Relaxed structures from a DFT study of an N dangling bond (backed by two Si) near the interface of Si2N2O on Si(001)

They can include metastable forms and reference structures, such as a clean host or a free molecule. Learned potentials proposed many of the starting structures, and made any amorphous part.

A reaction's end (H9N50O25Si161, charge +1), relaxed in r2SCAN:
245
Lattice="11.5491 0 0 0 11.5491 0 -0.0578 0.2343 28.0609" pbc="T T T"
O 7.375 7.48 0.119
N 11.328 0.257 0.178
N 3.503 3.343 0.369
Si 9.493 3.932 0.72
Si 6.541 11.497 0.676
Si 1.384 0.345 0.899
Si 5.103 3.712 0.926
Si 5.91 7.635 0.88
Si 1.372 7.774 0.925
Si 9.702 0.113 0.991
Si 10.484 7.815 0.995
Si 2.077 4.032 1.151
Si 1.898 9.817 2.043
Si 5.814 1.817 2.104
Si 9.621 5.88 2.083
Si 5.967 9.652 2.1
Si 9.524 2.077 2.249
Si 5.589 5.714 2.195
Si 9.757 9.681 2.247
Si 1.672 2.093 2.418
Si 1.921 5.984 2.378
Si 7.645 5.81 3.45
Si 3.899 9.757 3.375
Si 3.808 1.916 3.483
Si 7.623 1.989 3.589
Si 11.468 5.771 3.599
Si 7.788 9.617 3.568
Si 0.089 9.747 3.614
Si 11.354 2.043 3.74
Si 3.827 5.925 3.695
Si 3.824 0.042 4.88
Si 3.829 3.875 4.868
Si 7.667 3.932 4.897
Si 7.678 7.7 4.908
Si 11.524 7.761 4.91
Si 3.861 7.895 4.912
Si 7.695 11.578 4.906
Si 11.501 0.073 5.006
Si 11.468 3.943 5.05
Si 5.737 3.926 6.247
Si 5.752 11.598 6.249
Si 1.915 0.063 6.283
Si 1.921 3.884 6.266
Si 9.534 3.925 6.337
Si 9.596 7.739 6.292
Si 1.914 7.773 6.259
Si 5.763 7.791 6.291
Si 9.57 11.586 6.331
Si 1.909 1.982 7.642
Si 5.752 1.993 7.602
Si 1.927 5.817 7.602
Si 5.726 5.831 7.629
Si 1.879 9.685 7.635
Si 9.569 1.982 7.663
Si 9.575 5.829 7.685
Si 5.754 9.708 7.653
Si 9.564 9.663 7.676
Si 3.834 1.995 8.98
Si 7.643 1.985 9.008
Si 11.517 1.981 8.989
Si -0.001 5.784 8.974
Si 3.811 5.801 9.001
Si 7.637 5.818 9.021
Si 3.808 9.688 8.988
Si 7.646 9.699 9.047
Si 11.516 9.67 9.008
Si -0.011 7.703 10.315
Si 3.802 7.74 10.314
Si 3.814 11.633 10.336
Si 11.517 11.618 10.349
Si 7.642 0.094 10.399
Si -0.022 3.881 10.388
Si 3.797 3.881 10.391
Si 7.643 3.883 10.401
Si 7.63 7.744 10.355
Si 9.601 7.699 11.634
Si 1.901 0.121 11.703
Si 1.901 7.736 11.686
Si 5.694 7.718 11.689
Si 5.694 11.624 11.745
Si 9.6 11.62 11.711
Si 1.881 3.87 11.797
Si 5.707 3.855 11.765
Si 9.592 3.868 11.752
Si 9.616 9.626 12.943
Si 5.685 9.644 13.003
Si 1.895 9.71 12.954
Si 1.907 5.84 13.098
Si 5.685 5.801 13.07
Si 9.552 5.826 13.059
Si 9.635 1.947 13.152
Si 1.886 1.957 13.225
Si 5.654 1.962 13.196
Si 7.673 9.51 14.218
Si 3.756 9.682 14.348
Si -0.013 9.775 14.279
Si 7.663 1.823 14.426
Si 7.604 5.775 14.416
Si 11.484 5.937 14.385
Si 3.821 5.792 14.51
Si -0.031 1.948 14.642
Si 3.76 1.969 14.703
Si 7.653 11.332 15.609
Si 7.57 3.767 15.714
Si 3.744 7.788 15.731
Si 11.51 7.944 15.669
Si 0.075 4.061 15.801
Si 7.57 7.716 15.753
Si 3.784 11.436 15.911
Si 11.447 11.45 15.935
Si 3.747 4.002 16.094
H 9.408 5.931 16.346
Si 9.552 4.5 16.723
Si 9.552 8.204 16.949
Si 5.83 10.704 16.909
Si 1.827 7.87 17.1
Si 5.614 8.198 17.063
Si 5.812 3.671 17.243
Si 9.387 11.148 17.169
Si 1.828 11.111 17.273
Si 1.766 4.647 17.376
O 9.34 1.06 17.985
N 1.901 9.448 17.992
N 1.625 6.312 18.064
N 9.121 9.606 18.068
N 6.086 2.218 18.264
H 9.774 5.086 18.338
O 1.441 3.508 18.522
H 7.612 6.873 18.533
O 5.382 7.285 18.452
N 1.937 0.669 18.617
N 6.33 4.731 18.589
Si 6.167 0.518 18.732
Si 9.84 6.725 18.678
N 8.283 7.199 19.221
Si 1.732 2.211 19.447
Si 8.888 1.482 19.477
Si 6.691 3.3 19.479
Si 5.504 5.983 19.453
Si 8.304 8.91 19.54
N 4.873 11.239 19.61
Si 3.333 0.363 19.721
Si 1.143 6.589 19.749
Si 1.685 9.483 19.702
N 11.053 7.123 19.797
N 7.528 0.513 19.863
N 8.307 3.063 19.91
O 6.82 9.437 19.939
N 3.391 2.074 19.953
N 4.102 5.136 19.976
O 0.109 9.723 20.044
O 10.157 1.188 20.44
N 2.128 7.941 20.366
N 2.551 10.648 20.624
Si 4.147 3.422 20.664
O 5.753 3.155 20.816
N 1.359 5.322 20.81
Si 10.886 8.524 20.815
Si 5.516 10.046 20.773
O 6.238 6.472 20.852
N 0.841 2.491 20.968
N 9.256 8.865 20.972
Si 3.026 5.48 21.259
N 4.746 8.62 21.445
Si 7.511 0.379 21.59
Si 10.867 2.083 21.603
Si 8.471 3.314 21.652
O 10.083 3.525 21.766
Si 1.372 3.905 21.818
Si 3.104 8.157 21.838
N 3.093 3.887 21.886
N 6.041 11.185 21.987
H 7.73 4.495 22.067
Si 5.923 7.464 22.116
O 0.022 8.331 22.262
Si 2.44 10.803 22.303
N 8.716 11.019 22.356
N 8.064 1.822 22.461
N 3.078 6.599 22.524
Si 8.68 9.335 22.522
O 3.626 0.227 22.711
N 7.171 8.508 22.753
O 1.085 11.444 22.853
N 2.629 9.288 23.02
Si 5.144 0.367 23.224
N 10.761 1.45 23.224
Si 9.141 0.761 23.422
N 5.178 2.078 23.384
H 6.057 2.575 23.45
N 0.821 4.287 23.447
N 5.394 6.415 23.482
H 6.779 8.836 23.638
Si 11.108 8.136 23.808
Si 0.822 1.107 23.904
O 7.958 6.09 23.864
N 10.555 6.546 23.937
N 2.204 2.154 23.968
Si 3.791 5.999 24.011
N 9.721 9.162 23.953
Si 3.88 2.635 24.313
Si 11.333 5.141 24.426
N 3.5 4.342 24.459
Si 6.542 5.992 24.623
Si 1.894 3.706 24.694
Si 2.223 9.4 24.679
Si 9.225 5.986 24.819
N 5.408 11.385 24.814
N 0.89 8.274 24.896
N 8.512 11.612 24.913
N 9.885 4.394 25.011
H 1.835 10.751 24.956
H 5.235 10.434 25.114
O 6.557 4.489 25.225
Si 9.186 10.08 25.31
N 3.219 6.826 25.413
O 0.565 0.733 25.461
O 6.45 7.132 25.789
O 3.472 9.332 25.781
N 0.693 5.557 25.875
Si 1.527 7.014 25.896
N 4.126 2.093 25.977
Si 5.416 0.991 26.081
O 8.058 9.233 26.135
N 6.855 1.981 26.156
O 8.938 6.734 26.233
N 9.794 1.777 26.328
O 10.398 10.53 26.304
Si 8.256 1.02 26.383
N 1.63 3.256 26.351
Si 9.763 3.474 26.442
Si 10.975 0.514 26.556
Si 6.872 3.649 26.604
Si 7.71 7.733 26.619
Si 3.568 7.966 26.674
Si 2.941 2.445 27.156
Si 0.8 4.444 27.269
N 8.369 3.919 27.361
N 2.011 7.678 27.417
O 5.449 11.664 27.461
O 5.776 4.262 27.581
H 10.034 8.192 27.641
N 10.785 4.022 27.696
O 4.739 8.03 27.745
O 2.409 1.022 27.794
N 8.142 0.312 28.009

A reaction's end (H9N50O25Si161, charge +1), relaxed in r2SCAN:
245
Lattice="11.5491 0 0 0 11.5491 0 -0.0578 0.2343 28.0609" pbc="T T T"
O 7.363 7.483 0.113
N 11.326 0.235 0.171
N 3.501 3.333 0.361
Si 9.492 3.911 0.719
Si 6.538 11.483 0.676
Si 1.383 0.332 0.896
Si 5.101 3.7 0.924
Si 5.894 7.631 0.871
Si 1.364 7.766 0.914
Si 9.7 0.098 0.987
Si 10.477 7.807 0.994
Si 2.074 4.022 1.144
Si 1.899 9.807 2.04
Si 5.815 1.81 2.106
Si 9.622 5.869 2.079
Si 5.962 9.644 2.102
Si 9.525 2.062 2.25
Si 5.586 5.709 2.188
Si 9.757 9.673 2.252
Si 1.671 2.085 2.414
Si 1.922 5.979 2.369
Si 7.645 5.812 3.447
Si 3.898 9.757 3.379
Si 3.808 1.916 3.484
Si 7.625 1.988 3.591
Si 11.472 5.774 3.599
Si 7.787 9.617 3.571
Si 0.093 9.747 3.617
Si 11.358 2.041 3.742
Si 3.827 5.928 3.692
Si 3.828 0.045 4.884
Si 3.833 3.879 4.868
Si 7.671 3.936 4.896
Si 7.682 7.702 4.913
Si 11.533 7.764 4.917
Si 3.866 7.896 4.915
Si 7.699 11.58 4.91
Si 11.511 0.074 5.012
Si 11.475 3.946 5.049
Si 5.743 3.936 6.248
Si 1.925 0.07 6.294
Si 5.757 0.06 6.254
Si 1.928 3.893 6.269
Si 9.541 3.934 6.336
Si 9.604 7.748 6.297
Si 1.924 7.784 6.271
Si 5.769 7.801 6.299
Si 9.578 11.594 6.334
Si 5.761 2.008 7.607
Si 1.939 5.825 7.61
Si 5.735 5.84 7.635
Si 1.922 1.995 7.651
Si 9.581 1.994 7.665
Si 9.586 5.838 7.688
Si 1.898 9.697 7.655
Si 5.763 9.723 7.662
Si 9.576 9.674 7.683
Si 3.847 2.02 8.992
Si 7.656 2.004 9.011
Si 11.529 1.999 8.995
Si 0.011 5.799 8.979
Si 3.822 5.815 9.012
Si 7.649 5.832 9.025
Si 3.83 9.713 9.018
Si 11.529 9.69 9.02
Si 7.658 9.719 9.052
Si 0.005 7.72 10.32
Si 3.826 7.752 10.329
Si -0.018 0.093 10.363
Si 3.837 0.124 10.365
Si 7.66 0.117 10.405
Si -0.005 3.898 10.395
Si 3.818 3.901 10.414
Si 7.662 3.9 10.409
Si 7.644 7.762 10.355
Si 9.613 7.726 11.634
Si 9.612 0.103 11.727
Si 1.914 0.16 11.721
Si 5.722 7.723 11.705
Si 1.919 7.759 11.691
Si 5.729 0.123 11.771
Si 1.894 3.898 11.811
Si 5.735 3.878 11.787
Si 9.612 3.892 11.76
Si 9.626 9.652 12.946
Si 1.903 9.74 12.954
Si 5.694 9.671 12.985
Si 5.749 5.811 13.111
Si 1.923 5.872 13.109
Si 9.577 5.857 13.056
Si 9.661 1.982 13.176
Si 1.888 1.996 13.257
Si 5.722 2.009 13.252
Si 7.667 9.536 14.201
Si 3.772 9.7 14.336
Si -0.002 9.821 14.281
Si 11.496 5.993 14.383
Si 7.736 1.923 14.525
Si 3.856 5.812 14.503
Si 7.677 5.777 14.469
Si -0.031 2.028 14.69
Si 3.79 1.981 14.701
Si 7.665 11.356 15.595
Si 7.594 7.747 15.737
Si 3.772 7.809 15.722
Si -0.023 7.992 15.668
Si 0.021 4.184 15.831
Si 7.85 3.88 15.897
Si 3.787 11.446 15.908
Si 11.437 11.485 15.945
Si 3.787 4.01 16.074
Si 9.555 8.206 16.913
Si 5.841 10.712 16.887
Si 1.851 7.871 17.082
Si 5.643 8.204 17.058
Si 5.879 3.61 17.156
Si 9.366 11.102 17.171
Si 9.781 4.405 17.326
Si 1.796 4.648 17.336
Si 1.823 11.107 17.26
O 9.28 0.999 17.999
N 1.689 6.306 18.033
N 1.905 9.448 17.983
N 9.095 9.569 18.063
N 6.045 2.228 18.282
H 10.115 3.328 18.283
H 7.288 5.199 18.372
O 5.33 7.287 18.446
O 1.503 3.506 18.495
Si 9.798 6.577 18.477
N 1.933 0.662 18.607
N 6.396 4.767 18.641
Si 6.144 0.491 18.731
N 8.267 7.104 19.133
Si 1.733 2.204 19.424
Si 8.868 1.457 19.484
Si 6.666 3.223 19.528
Si 5.462 6.054 19.49
Si 8.299 8.832 19.489
N 4.857 11.209 19.609
Si 3.311 0.333 19.716
Si 1.124 6.558 19.689
N 11.029 7.044 19.658
Si 1.652 9.455 19.686
N 7.486 0.517 19.876
O 6.821 9.392 19.933
N 3.383 2.042 19.966
N 8.269 3.037 19.953
N 4.122 5.119 19.973
H 8.025 6.677 20.025
O 0.072 9.653 20.027
N 2.113 7.912 20.34
O 10.138 1.171 20.44
N 2.513 10.626 20.609
Si 4.117 3.392 20.675
Si 10.848 8.403 20.735
O 5.723 3.157 20.841
N 1.354 5.307 20.777
Si 5.518 10.016 20.76
N 0.822 2.487 20.94
O 6.26 6.499 20.868
N 9.223 8.772 20.953
Si 3.009 5.469 21.237
N 4.728 8.6 21.441
Si 7.497 0.348 21.597
Si 10.861 2.064 21.595
Si 8.456 3.278 21.691
O 10.065 3.501 21.774
Si 1.345 3.902 21.794
Si 3.074 8.134 21.815
N 3.068 3.881 21.875
N 6.032 11.147 21.99
H 7.715 4.46 22.108
Si 5.902 7.479 22.157
O -0.014 8.202 22.193
Si 2.417 10.778 22.286
N 8.725 10.989 22.324
N 8.048 1.784 22.482
N 3.073 6.579 22.507
Si 8.688 9.305 22.493
O 3.613 11.737 22.699
N 7.165 8.504 22.771
O 1.072 11.427 22.845
N 2.593 9.26 22.996
Si 5.127 0.332 23.221
N 10.756 1.429 23.215
Si 9.144 0.721 23.413
N 5.163 2.047 23.37
N 0.808 4.266 23.433
H 6.048 2.529 23.465
N 5.381 6.403 23.489
H 6.802 8.839 23.666
Si 11.1 8.08 23.756
Si 0.817 1.088 23.899
O 7.941 6.067 23.868
N 10.529 6.503 23.933
N 9.737 9.136 23.916
N 2.199 2.132 23.956
Si 3.774 5.978 24.003
Si 3.872 2.61 24.309
N 3.494 4.319 24.441
Si 11.314 5.105 24.421
Si 6.527 5.969 24.631
Si 1.886 3.686 24.679
Si 2.194 9.364 24.656
Si 9.207 5.947 24.824
N 5.394 11.358 24.813
N 0.876 8.223 24.854
H 1.787 10.705 24.949
N 8.516 11.569 24.898
N 9.869 4.354 25.008
H 5.204 10.411 25.116
O 6.545 4.461 25.223
Si 9.205 10.04 25.287
N 3.205 6.795 25.409
O 0.567 0.719 25.457
O 3.455 9.303 25.747
O 6.438 7.108 25.795
N 0.675 5.529 25.866
Si 1.509 6.985 25.882
N 4.125 2.076 25.971
Si 5.411 0.968 26.078
N 6.855 1.95 26.139
O 8.076 9.192 26.107
O 8.922 6.688 26.243
N 9.789 1.741 26.316
N 1.63 3.239 26.34
O 10.413 10.497 26.283
Si 8.253 0.982 26.371
Si 9.756 3.436 26.442
Si 10.976 0.485 26.549
Si 6.869 3.618 26.601
Si 7.707 7.707 26.617
Si 3.55 7.948 26.66
Si 2.94 2.433 27.152
Si 0.794 4.42 27.262
N 8.364 3.883 27.361
N 1.988 7.67 27.397
O 5.443 11.648 27.461
O 5.775 4.235 27.576
H 10.021 8.188 27.641
N 10.782 3.987 27.691
O 4.72 8.024 27.734
O 2.407 1.01 27.789
N 8.14 0.287 28.002

A reaction's end (H9N50O25Si161, charge +1), relaxed in r2SCAN:
245
Lattice="11.5491 0 0 0 11.5491 0 -0.0578 0.2343 28.0609" pbc="T T T"
O 7.374 7.465 0.104
N 11.331 0.225 0.169
N 3.511 3.327 0.364
Si 9.496 3.902 0.715
Si 6.548 11.473 0.669
Si 1.385 0.325 0.899
Si 5.114 3.694 0.916
Si 5.914 7.625 0.875
Si 1.368 7.763 0.913
Si 9.704 0.091 0.982
Si 10.478 7.803 0.991
Si 2.084 4.016 1.147
Si 1.897 9.803 2.043
Si 5.818 1.804 2.1
Si 9.618 5.865 2.074
Si 5.969 9.641 2.102
Si 9.521 2.057 2.248
Si 5.59 5.704 2.185
Si 9.755 9.671 2.251
Si 1.67 2.081 2.415
Si 1.919 5.976 2.369
Si 3.898 9.757 3.374
Si 3.807 1.916 3.48
Si 7.641 5.81 3.45
Si 7.62 1.988 3.591
Si 11.465 5.775 3.595
Si 7.785 9.621 3.576
Si 0.087 9.749 3.615
Si 11.352 2.044 3.739
Si 3.827 5.928 3.687
Si 3.82 0.046 4.88
Si 3.823 3.881 4.865
Si 7.654 3.934 4.903
Si 7.671 7.704 4.912
Si 11.519 7.767 4.912
Si 3.858 7.898 4.909
Si 7.686 11.585 4.915
Si 11.497 0.078 5.008
Si 11.458 3.95 5.045
Si 1.912 0.079 6.285
Si 5.74 0.066 6.259
Si 9.565 0.052 6.335
Si 1.912 3.904 6.26
Si 5.721 3.936 6.26
Si 9.525 3.939 6.338
Si 1.91 7.793 6.26
Si 5.754 7.808 6.298
Si 9.59 7.754 6.294
Si 1.896 2.007 7.636
Si 5.725 2.007 7.626
Si 1.916 5.839 7.599
Si 5.71 5.851 7.638
Si 1.877 9.707 7.643
Si 9.559 2 7.668
Si 9.566 5.848 7.686
Si 5.739 9.73 7.665
Si 9.557 9.681 7.681
Si 3.794 2.027 9.005
Si 7.632 2.013 9.015
Si 11.512 2.011 8.989
Si -0.01 5.815 8.974
Si 3.789 5.837 9.009
Si 7.626 5.846 9.022
Si 3.798 9.725 9.016
Si 11.511 9.701 9.012
Si 7.636 9.732 9.05
Si -0.016 7.736 10.316
Si 3.782 7.773 10.335
Si 3.763 0.123 10.378
Si 7.629 0.126 10.41
Si 11.505 0.104 10.354
Si 3.771 3.928 10.407
Si 7.632 3.916 10.404
Si 11.523 3.913 10.384
Si 7.617 7.777 10.354
Si 9.591 7.75 11.624
Si 9.598 0.124 11.719
Si 5.672 0.165 11.745
Si 9.592 3.908 11.741
Si 1.878 7.767 11.713
Si 5.685 7.755 11.694
Si 1.841 0.126 11.772
Si 1.856 3.919 11.82
Si 5.691 3.912 11.766
Si 5.61 9.722 12.948
Si 9.594 9.674 12.941
Si 9.561 5.876 13.028
Si 1.787 9.698 13.05
Si 5.703 5.843 13.092
Si 1.88 5.889 13.142
Si 1.871 2.007 13.246
Si 9.637 2.006 13.16
Si 5.673 2.051 13.225
Si 7.601 9.683 14.117
Si 3.717 9.713 14.346
Si 7.659 5.835 14.403
Si 11.437 6.003 14.422
Si 11.408 9.734 14.431
Si 7.693 2.013 14.475
Si 3.827 5.811 14.519
Si 3.763 2.001 14.702
Si 11.508 2.037 14.661
Si 7.418 7.883 15.573
Si 7.606 11.473 15.551
Si 3.682 7.815 15.718
Si 0.058 4.169 15.825
Si 7.785 3.944 15.865
Si 11.288 7.879 15.91
Si 3.768 11.463 15.907
Si 11.431 11.535 15.951
Si 3.819 4.003 16.094
H 7.353 6.135 16.839
Si 5.821 10.736 16.884
Si 5.55 8.227 17.048
Si 1.78 7.86 17.104
Si 9.124 8.383 17.055
Si 9.344 11.344 17.099
Si 9.779 4.396 17.249
Si 5.901 3.659 17.257
Si 1.832 4.633 17.341
Si 1.819 11.115 17.273
H 7.366 5.894 17.545
O 9.258 1.211 17.957
N 1.9 9.444 17.983
N 9.038 9.872 18.029
N 1.723 6.287 18.058
N 6.109 2.193 18.284
H 10.099 3.481 18.361
O 5.404 7.263 18.415
O 1.497 3.503 18.501
N 1.949 0.662 18.617
Si 9.93 6.431 18.609
N 8.645 7.507 18.555
Si 6.176 0.496 18.735
N 6.306 4.673 18.667
Si 1.751 2.206 19.432
Si 8.867 1.509 19.491
Si 6.66 3.253 19.541
Si 5.556 5.997 19.458
Si 8.383 8.994 19.453
N 4.885 11.206 19.621
Si 3.341 0.341 19.721
Si 1.221 6.524 19.724
N 11.095 6.986 19.702
Si 1.679 9.446 19.691
N 7.542 0.482 19.864
O 6.862 9.378 19.912
N 3.402 2.057 19.96
N 8.262 3.047 20.002
O 0.082 9.609 20.003
N 4.169 5.157 20.062
O 10.162 1.187 20.411
N 2.145 7.91 20.357
N 2.529 10.623 20.604
Si 4.154 3.4 20.689
N 1.398 5.291 20.822
O 6.404 6.518 20.791
Si 10.879 8.381 20.75
Si 5.553 9.997 20.753
O 5.738 3.088 20.878
N 9.238 8.716 20.923
N 0.844 2.48 20.952
Si 3.053 5.455 21.306
N 4.775 8.565 21.423
Si 7.54 0.321 21.585
Si 10.874 2.061 21.592
Si 8.459 3.262 21.724
O 10.075 3.49 21.796
Si 1.386 3.874 21.821
Si 3.125 8.124 21.831
N 3.104 3.854 21.911
N 6.076 11.12 21.99
Si 5.975 7.433 22.095
H 7.715 4.418 22.198
O 0.009 8.189 22.201
Si 2.457 10.778 22.282
N 8.777 10.954 22.302
N 8.079 1.744 22.489
Si 8.716 9.273 22.485
N 3.074 6.584 22.556
O 3.656 0.198 22.662
N 7.2 8.479 22.751
O 1.11 11.412 22.851
N 2.647 9.265 22.999
Si 5.165 0.321 23.211
N 10.784 1.404 23.207
Si 9.177 0.688 23.405
N 5.202 2.03 23.398
N 5.419 6.363 23.446
H 6.082 2.524 23.469
N 0.835 4.245 23.452
H 6.805 8.834 23.623
Si 11.131 8.063 23.77
Si 0.843 1.075 23.899
O 7.979 6.06 23.863
N 10.563 6.488 23.942
N 9.764 9.112 23.915
N 2.227 2.115 23.967
Si 3.813 5.969 24.02
Si 3.902 2.598 24.315
Si 11.344 5.089 24.434
N 3.522 4.308 24.463
Si 6.557 5.947 24.606
Si 1.915 3.667 24.693
Si 2.229 9.36 24.656
Si 9.236 5.932 24.829
N 5.402 11.337 24.806
N 0.918 8.21 24.851
N 8.535 11.543 24.888
N 9.896 4.341 25.014
H 1.813 10.697 24.955
H 5.217 10.389 25.108
O 6.575 4.443 25.209
Si 9.222 10.017 25.283
N 3.246 6.782 25.43
O 0.582 0.703 25.456
O 6.452 7.084 25.775
O 3.483 9.297 25.752
N 0.7 5.523 25.88
Si 1.544 6.974 25.888
N 4.139 2.06 25.981
Si 5.423 0.949 26.07
N 6.869 1.931 26.132
O 8.089 9.17 26.098
O 8.938 6.671 26.246
N 9.801 1.723 26.306
N 1.641 3.223 26.349
O 10.428 10.478 26.281
Si 8.265 0.963 26.358
Si 9.772 3.418 26.443
Si 10.988 0.468 26.545
Si 6.883 3.6 26.591
Si 7.715 7.686 26.607
Si 3.574 7.946 26.67
Si 2.953 2.419 27.159
Si 0.806 4.408 27.269
N 8.376 3.866 27.356
N 2.009 7.67 27.402
O 5.457 11.628 27.454
O 5.786 4.219 27.564
H 10.022 8.19 27.64
N 10.793 3.97 27.695
O 4.742 8.03 27.742
O 2.418 0.999 27.8
N 8.149 0.274 27.994

A reaction's end (H9N50O25Si161, charge +1), relaxed in r2SCAN:
245
Lattice="11.5491 0 0 0 11.5491 0 -0.0578 0.2343 28.0609" pbc="T T T"
O 7.356 7.443 0.114
N 11.326 0.245 0.175
N 3.5 3.333 0.358
Si 9.491 3.904 0.721
Si 6.538 11.479 0.674
Si 1.385 0.335 0.9
Si 5.101 3.695 0.923
Si 5.893 7.618 0.879
Si 1.367 7.766 0.92
Si 9.698 0.097 0.987
Si 10.479 7.801 0.994
Si 2.074 4.021 1.145
Si 1.899 9.808 2.042
Si 5.816 1.806 2.104
Si 9.622 5.864 2.079
Si 5.966 9.639 2.099
Si 5.583 5.7 2.194
Si 9.757 9.671 2.25
Si 9.521 2.059 2.253
Si 1.673 2.085 2.417
Si 1.921 5.977 2.372
Si 7.645 5.811 3.447
Si 3.9 9.756 3.377
Si 3.809 1.916 3.486
Si 7.622 1.988 3.593
Si 11.471 5.772 3.601
Si 7.788 9.617 3.57
Si 0.092 9.747 3.617
Si 11.358 2.041 3.742
Si 3.825 5.925 3.696
Si 3.83 0.044 4.884
Si 3.833 3.878 4.872
Si 7.67 3.936 4.898
Si 7.683 7.702 4.912
Si 11.532 7.765 4.917
Si 3.866 7.896 4.914
Si 7.698 11.58 4.91
Si 11.51 0.075 5.012
Si 11.474 3.945 5.05
Si 5.743 3.938 6.25
Si 1.926 0.072 6.293
Si 5.757 0.061 6.255
Si 1.927 3.894 6.27
Si 9.54 3.936 6.338
Si 9.603 7.749 6.297
Si 1.924 7.786 6.27
Si 5.769 7.803 6.298
Si 9.577 11.596 6.334
Si 5.762 2.011 7.607
Si 1.939 5.827 7.609
Si 5.735 5.843 7.636
Si 1.923 1.997 7.651
Si 9.579 1.996 7.666
Si 9.586 5.841 7.689
Si 1.899 9.7 7.653
Si 5.762 9.725 7.662
Si 9.575 9.676 7.683
Si 3.849 2.026 8.991
Si 7.655 2.009 9.013
Si 11.529 2.003 8.993
Si 0.01 5.803 8.979
Si 3.822 5.82 9.011
Si 7.648 5.836 9.026
Si -0.02 9.693 9.017
Si 3.83 9.717 9.017
Si 7.657 9.723 9.053
Si 0.005 7.725 10.318
Si 3.825 7.757 10.329
Si -0.017 0.096 10.36
Si 3.839 0.13 10.362
Si 7.659 0.121 10.405
Si -0.005 3.902 10.395
Si 3.819 3.908 10.415
Si 7.66 3.905 10.411
Si 7.643 7.767 10.356
Si 9.613 7.732 11.632
Si 9.614 0.111 11.722
Si 1.915 0.17 11.716
Si 5.72 7.728 11.707
Si 1.917 7.762 11.69
Si 5.728 0.131 11.772
Si 1.895 3.903 11.811
Si 5.734 3.887 11.793
Si 9.611 3.897 11.758
Si 1.91 9.749 12.944
Si 9.626 9.661 12.94
Si 5.695 9.679 12.985
Si 5.747 5.822 13.118
Si 1.924 5.876 13.111
Si 9.574 5.863 13.053
Si 9.655 1.986 13.173
Si 1.892 2.002 13.256
Si 5.719 2.014 13.254
Si 7.67 9.548 14.201
Si 3.772 9.703 14.336
Si 0.004 9.838 14.266
Si 11.492 5.993 14.38
Si 7.733 1.944 14.525
Si 3.85 5.806 14.51
Si 7.681 5.782 14.47
Si 3.788 1.992 14.707
Si 11.516 2.048 14.68
Si -0.001 8.006 15.645
Si 7.65 11.372 15.591
Si 3.775 7.811 15.719
Si 7.607 7.758 15.732
Si 0.005 4.193 15.843
Si 7.817 3.893 15.902
Si 3.788 11.447 15.907
Si 11.441 11.506 15.928
Si 3.807 4.008 16.087
Si 9.584 8.233 16.888
Si 5.837 10.7 16.893
Si 1.852 7.875 17.081
Si 5.648 8.18 17.056
Si 9.371 11.153 17.147
Si 5.895 3.677 17.226
Si 9.74 4.414 17.311
Si 1.799 4.643 17.321
Si 1.817 11.117 17.253
O 9.293 1.038 17.988
N 1.682 6.309 18.031
N 1.869 9.455 17.989
N 9.117 9.612 18.066
N 6.084 2.201 18.27
H 10.076 3.382 18.315
Si 9.785 6.58 18.43
O 5.326 7.279 18.442
O 1.488 3.515 18.495
N 1.923 0.664 18.607
N 6.308 4.705 18.631
Si 6.151 0.503 18.721
N 8.27 7.169 19.06
Si 1.724 2.212 19.416
Si 5.48 5.977 19.422
Si 8.252 8.86 19.383
Si 8.853 1.472 19.475
Si 6.638 3.272 19.511
N 4.857 11.216 19.62
Si 3.309 0.346 19.713
Si 1.121 6.542 19.679
N 11.012 7.029 19.664
Si 1.624 9.479 19.686
H 7.785 6.636 19.772
N 7.512 0.467 19.857
N 3.371 2.054 19.96
N 8.235 3.017 19.98
N 4.096 5.142 20.004
O 6.836 9.384 19.971
O 0.024 9.68 20.056
O 10.127 1.172 20.432
N 2.054 7.932 20.358
N 2.499 10.634 20.607
Si 4.114 3.408 20.669
Si 10.93 8.368 20.742
O 5.707 3.128 20.85
N 1.333 5.314 20.795
O 6.279 6.484 20.824
Si 5.5 10.021 20.761
N 0.809 2.488 20.937
N 9.192 8.584 21.027
H 8.919 7.599 21.13
Si 2.993 5.467 21.257
N 4.721 8.588 21.425
Si 7.517 0.312 21.57
Si 10.849 2.063 21.587
Si 8.429 3.241 21.698
O 10.039 3.486 21.795
Si 1.337 3.895 21.795
Si 3.062 8.133 21.816
N 3.054 3.873 21.882
N 6.059 11.117 22
Si 5.885 7.441 22.114
H 7.677 4.396 22.166
O -0.019 8.216 22.228
Si 2.429 10.78 22.285
N 8.778 10.939 22.271
N 8.056 1.727 22.481
N 3.051 6.585 22.522
Si 8.656 9.299 22.587
O 3.638 11.73 22.677
N 7.162 8.448 22.784
O 1.083 11.415 22.855
N 2.6 9.263 22.999
Si 5.147 0.326 23.217
N 10.761 1.407 23.206
Si 9.163 0.687 23.398
N 5.175 2.037 23.379
N 0.804 4.253 23.442
H 6.054 2.532 23.453
N 5.377 6.38 23.465
H 6.832 8.649 23.73
Si 11.102 8.069 23.794
Si 0.82 1.08 23.898
O 7.944 6.05 23.859
N 10.527 6.493 23.933
N 2.205 2.117 23.958
Si 3.768 5.971 24.003
N 9.723 9.11 23.966
Si 3.879 2.603 24.306
N 3.494 4.311 24.441
Si 11.317 5.096 24.432
Si 6.524 5.953 24.613
Si 1.89 3.669 24.675
Si 2.205 9.364 24.661
Si 9.204 5.929 24.825
N 5.396 11.35 24.812
N 0.884 8.223 24.869
N 8.518 11.544 24.884
N 9.87 4.345 25.012
H 1.797 10.703 24.962
H 5.219 10.4 25.112
O 6.545 4.455 25.221
Si 9.2 10.033 25.33
N 3.208 6.786 25.414
O 0.563 0.708 25.455
O 3.466 9.294 25.747
O 6.44 7.11 25.764
N 0.663 5.535 25.88
Si 1.516 6.979 25.895
N 4.125 2.072 25.971
Si 5.408 0.962 26.075
N 6.855 1.943 26.129
O 8.065 9.186 26.136
O 8.916 6.679 26.237
N 9.785 1.731 26.301
N 1.628 3.238 26.336
O 10.413 10.494 26.307
Si 8.25 0.975 26.36
Si 9.755 3.425 26.444
Si 10.979 0.487 26.556
Si 6.869 3.609 26.599
Si 7.697 7.689 26.62
Si 3.557 7.941 26.664
Si 2.939 2.432 27.151
Si 0.791 4.414 27.265
N 8.363 3.874 27.36
N 1.998 7.668 27.404
O 5.443 11.644 27.458
O 5.774 4.227 27.573
H 10.023 8.175 27.64
N 10.781 3.97 27.692
O 4.731 8.016 27.731
O 2.404 1.011 27.787
N 8.14 0.283 27.993
